Relaxed structures: P21/c Pt5Se4(001) on Fm-3m Li2Te(110)

1 cell of Pt5Se4(001) on 1 of Li2Te(110), with [010] along [1-10]; the film is strained by −1.1% and −1.8% in the plane and +1.6% along its normal. The learned potential PET-MAD placed the film on the substrate, for up to three pairs of terminations. DFT then relaxed up to 6 Å on each side of the interface, with the rest of the substrate held and the rest of the film rigid, and the same atoms of each slab alone.

The interface (16 Li, 15 Pt, 12 Se and 8 Te atoms), relaxed in r2SCAN+rVV10:
51
Lattice="4.5849 0 0 0 6.484 0 0 0 46.08" pbc="T T F"
Te 2.301 3.242 6.66
Li 0.009 1.809 6.832
Li 0.006 4.674 6.834
Te 0.003 0 8.921
Li 2.294 1.647 8.938
Li 2.293 4.837 8.933
Li 0 1.621 11.228
Te 2.292 3.242 11.228
Li 0 4.863 11.228
Te 0 0 13.52
Li 2.292 1.621 13.52
Li 2.292 4.863 13.52
Li 0 1.621 15.813
Te 2.292 3.242 15.813
Li 0 4.863 15.813
Te 0 0 18.105
Li 2.292 1.621 18.105
Li 2.292 4.863 18.105
Li 0.001 1.68 20.323
Li 0.023 4.777 20.296
Te 2.298 3.243 20.415
Te 4.513 6.478 22.428
Li 2.313 1.584 22.76
Li 2.338 4.801 22.79
Pt 0.399 1.103 24.826
Se 3.548 3.04 24.923
Se 1.807 5.645 25.191
Pt 1.907 2.191 26.645
Pt 0.344 4.385 26.688
Pt 3.41 0.057 26.758
Se 0.524 0.965 28.242
Se 3.254 3.503 28.25
Pt 1.871 5.456 28.595
Pt 4.165 2.253 30.288
Se 0.963 4.215 30.602
Se 2.792 0.291 30.667
Pt 1.134 1.195 32.207
Pt 2.657 3.343 32.183
Pt 4.191 5.529 32.238
Se 4.059 2.099 33.751
Se 1.302 4.66 33.82
Pt 2.683 0.139 34.131
Pt 0.391 3.388 35.846
Se 1.751 1.407 36.18
Se 3.565 5.32 36.18
Pt 3.476 2.335 37.712
Pt 0.319 0.125 37.757
Pt 1.892 4.451 37.784
Se 0.489 3.187 39.363
Pt 1.896 1.232 39.466
Se 3.283 5.762 39.45

The slab of Fm-3m Li2Te(110) alone (16 Li and 8 Te atoms), relaxed in r2SCAN+rVV10:
24
Lattice="4.5849 0 0 0 6.484 0 0 0 30.24" pbc="T T F"
Te 2.301 3.242 7.117
Li 0.009 1.809 7.289
Li 0.006 4.674 7.291
Te 0.003 0 9.377
Li 2.294 1.647 9.395
Li 2.293 4.837 9.39
Li 0 1.621 11.685
Te 2.292 3.242 11.685
Li 0 4.863 11.685
Te 0 0 13.977
Li 2.292 1.621 13.977
Li 2.292 4.863 13.977
Li 0 1.621 16.27
Te 2.292 3.242 16.27
Li 0 4.863 16.27
Te 0 0 18.562
Li 2.292 1.621 18.562
Li 2.292 4.863 18.562
Li 4.583 1.594 20.856
Te 2.289 3.241 20.868
Li 4.579 4.886 20.851
Li 2.29 5.072 22.928
Li 2.292 1.443 22.961
Te 4.584 6.482 23.123

The strained slab of P21/c Pt5Se4(001) alone (15 Pt and 12 Se atoms), relaxed in r2SCAN+rVV10:
27
Lattice="4.5849 0 0 0 6.484 0 0 0 28" pbc="T T F"
Pt 0.391 1.168 6.718
Se 3.562 3.096 6.773
Se 1.776 5.696 6.888
Pt 0.371 4.418 8.446
Pt 3.397 0.072 8.503
Pt 1.935 2.255 8.468
Se 0.513 0.974 10.036
Se 3.276 3.545 10.027
Pt 1.873 5.479 10.371
Pt 4.172 2.253 12.079
Se 0.97 4.215 12.392
Se 2.799 0.291 12.458
Pt 1.141 1.196 13.998
Pt 2.664 3.343 13.974
Pt 4.198 5.53 14.029
Se 4.066 2.099 15.542
Se 1.309 4.661 15.61
Pt 2.69 0.139 15.922
Pt 0.398 3.388 17.637
Se 1.758 1.407 17.971
Se 3.572 5.32 17.971
Pt 0.326 0.125 19.548
Pt 3.483 2.335 19.503
Pt 1.899 4.451 19.575
Se 0.496 3.187 21.154
Se 3.29 5.762 21.241
Pt 1.903 1.232 21.257
